Relaxed structures from a DFT study of one Zn atom on free-standing graphene with a trivacancy

They can include metastable forms and reference structures, such as a clean host or a free molecule. Learned potentials proposed many of the starting structures, and made any amorphous part.

A slab (C69Zn), relaxed in r2SCAN+rVV10:
70
Lattice="14.7285 0 0 -7.3642 12.7552 0 0 0 14" pbc="T T F"
C 4.903 0.117 7.036
C 7.358 0.143 7.024
C 9.801 0.167 6.992
C 12.173 0.253 6.953
C 2.366 1.408 7.015
C 4.875 1.525 7.031
C -0.073 1.595 6.969
C 7.339 1.562 7.024
C 9.788 1.583 6.997
C 12.215 1.628 6.964
C 1.161 2.219 6.994
C 3.62 2.179 7.023
C -1.254 2.331 6.969
C 6.107 2.257 7.03
C 8.559 2.282 7.015
C 10.996 2.317 6.987
C 3.649 3.629 7.02
C -1.244 3.728 6.989
C 1.213 3.655 7.002
C 6.116 3.673 7.03
C 8.568 3.698 7.024
C 11.019 3.727 7.004
C -2.473 4.428 7.004
C 0.002 4.395 7
C 2.443 4.367 7.012
C 4.882 4.365 7.026
C 7.344 4.397 7.031
C 9.799 4.418 7.022
C -2.452 5.832 7.022
C 0.019 5.814 7.012
C 2.466 5.794 7.014
C 4.911 5.8 7.024
C 7.364 5.82 7.035
C 9.818 5.83 7.034
C -3.677 6.533 7.036
C -1.205 6.521 7.023
C 1.248 6.517 7.014
C 3.695 6.514 7.017
C 6.147 6.531 7.029
C 8.595 6.53 7.039
C -3.657 7.945 7.045
C -1.191 7.932 7.032
C 1.263 7.939 7.017
C 3.716 7.942 7.013
C 8.623 7.949 7.042
C 6.178 7.966 7.025
C -2.415 8.631 7.043
C 0.038 8.643 7.026
C -4.877 8.651 7.046
C 2.493 8.653 7.011
C 4.946 8.663 7.013
C 7.427 8.678 7.033
C -2.399 10.042 7.045
C -4.849 10.076 7.044
C 0.042 10.064 7.027
C 2.502 10.08 7.004
C 4.974 10.092 6.999
C 7.465 10.136 7.024
C -3.602 10.73 7.047
C -1.182 10.764 7.037
C 1.259 10.781 7.012
C 3.721 10.794 6.989
C 6.212 10.753 7.002
C -5.981 10.863 7.032
C -3.678 12.135 7.039
C -1.221 12.176 7.034
C 1.225 12.198 7.01
C 3.679 12.225 6.975
Zn 6.771 12.548 6.965
C -4.939 12.722 7.027

A slab (C69Zn), relaxed in r2SCAN+rVV10:
70
Lattice="14.7285 0 0 -7.3642 12.7552 0 0 0 14" pbc="T T F"
C -6.209 10.76 6.745
C 9.813 5.796 6.849
C 8.577 6.529 6.849
C 8.546 7.965 6.833
C -4.949 8.662 6.837
C 7.299 8.681 6.844
C -4.976 10.092 6.843
C 7.263 10.143 6.806
C 5.977 10.867 6.823
C 4.935 12.715 6.841
C 7.363 0.138 6.938
C 9.819 0.112 6.879
C 12.36 1.402 6.864
C 9.848 1.52 6.868
C 7.383 1.557 6.935
C -1.163 2.211 6.93
C 11.104 2.173 6.858
C 8.615 2.252 6.891
C -1.216 3.648 6.929
C 11.075 3.623 6.86
C 8.607 3.668 6.879
C -2.447 4.361 6.882
C 7.379 4.393 6.902
C 9.841 4.361 6.857
C -2.47 5.789 6.881
C -0.022 5.808 6.948
C 4.907 5.826 6.946
C 7.36 5.817 6.882
C -3.699 6.51 6.859
C -1.252 6.512 6.908
C 6.129 6.528 6.902
C -3.719 7.939 6.862
C -1.266 7.934 6.907
C 1.187 7.927 6.939
C 3.653 7.942 6.926
C 6.103 7.948 6.881
C -2.497 8.649 6.891
C -0.042 8.638 6.927
C 2.412 8.627 6.929
C 4.875 8.65 6.896
C 2.395 10.038 6.91
C -2.507 10.075 6.933
C -0.047 10.06 6.933
C 4.847 10.075 6.877
C 3.597 10.727 6.885
C 1.178 10.76 6.919
C 3.672 12.131 6.862
C 1.214 12.172 6.91
Zn -6.759 12.544 6.939
C 4.918 0.16 7.042
C 0.07 1.588 7.019
C 4.934 1.576 7.048
C 6.163 2.277 6.98
C 1.239 3.721 7.046
C 3.703 3.72 7.038
C 6.155 3.693 6.956
C -0.006 4.388 6.975
C 2.467 4.423 7.033
C 4.924 4.413 6.98
C 2.448 5.826 6.984
C 1.202 6.515 6.96
C 3.673 6.529 6.954
C -3.726 10.789 6.958
C -1.264 10.776 6.954
C -1.233 12.192 6.972
C 1.248 2.324 7.101
C 3.725 2.308 7.083
C -3.689 12.216 7.094
C 2.505 1.616 7.161
C 2.547 0.239 7.255

A slab (C69Zn), relaxed in r2SCAN+rVV10:
70
Lattice="14.7285 0 0 -7.3642 12.7552 0 0 0 14" pbc="T T F"
C 4.883 8.648 6.95
C 7.375 0.14 6.981
C 9.83 0.114 6.968
C 4.932 0.164 7.011
C 12.368 1.406 6.983
C 9.858 1.522 6.97
C 0.079 1.593 7.034
C 2.518 1.625 7.038
C 4.946 1.58 7.006
C 7.395 1.559 6.979
C -1.156 2.217 7.003
C 11.113 2.177 6.974
C 1.259 2.328 7.032
C 3.738 2.315 7.014
C 6.175 2.28 6.986
C 8.627 2.254 6.971
C 11.085 3.626 6.973
C -1.207 3.653 6.991
C 1.249 3.725 7.006
C 3.714 3.724 6.994
C 6.166 3.695 6.975
C 8.618 3.67 6.967
C -2.438 4.364 6.978
C 0.003 4.392 6.993
C 2.478 4.426 6.992
C 4.935 4.415 6.976
C 7.39 4.394 6.965
C 9.851 4.363 6.967
C -2.461 5.792 6.976
C -0.013 5.812 6.98
C 2.457 5.829 6.974
C 4.916 5.827 6.962
C 7.37 5.817 6.958
C 9.822 5.797 6.966
C -3.69 6.512 6.971
C -1.243 6.515 6.977
C 1.211 6.518 6.973
C 3.682 6.53 6.961
C 6.138 6.527 6.954
C 8.587 6.528 6.96
C -3.71 7.94 6.977
C -1.257 7.936 6.977
C 1.196 7.93 6.966
C 3.662 7.942 6.953
C 6.11 7.946 6.95
C 8.556 7.963 6.963
C -0.032 8.64 6.972
C 2.42 8.628 6.957
C -4.941 8.66 6.976
C -2.487 8.651 6.982
C 7.307 8.675 6.957
C 2.405 10.04 6.957
C -4.969 10.089 6.994
C -2.497 10.077 6.994
C -0.037 10.062 6.975
C 4.854 10.073 6.953
C 7.269 10.133 6.967
C 3.607 10.728 6.955
C -6.207 10.751 6.993
C -3.716 10.791 7.008
C -1.254 10.778 6.989
C 1.188 10.762 6.967
C 5.987 10.859 6.963
C 3.684 12.133 6.964
C -3.674 12.222 7.027
C -1.22 12.195 6.993
C 1.226 12.174 6.971
Zn -6.766 12.545 7.042
C 4.944 12.72 6.972
C 2.561 0.251 7.05
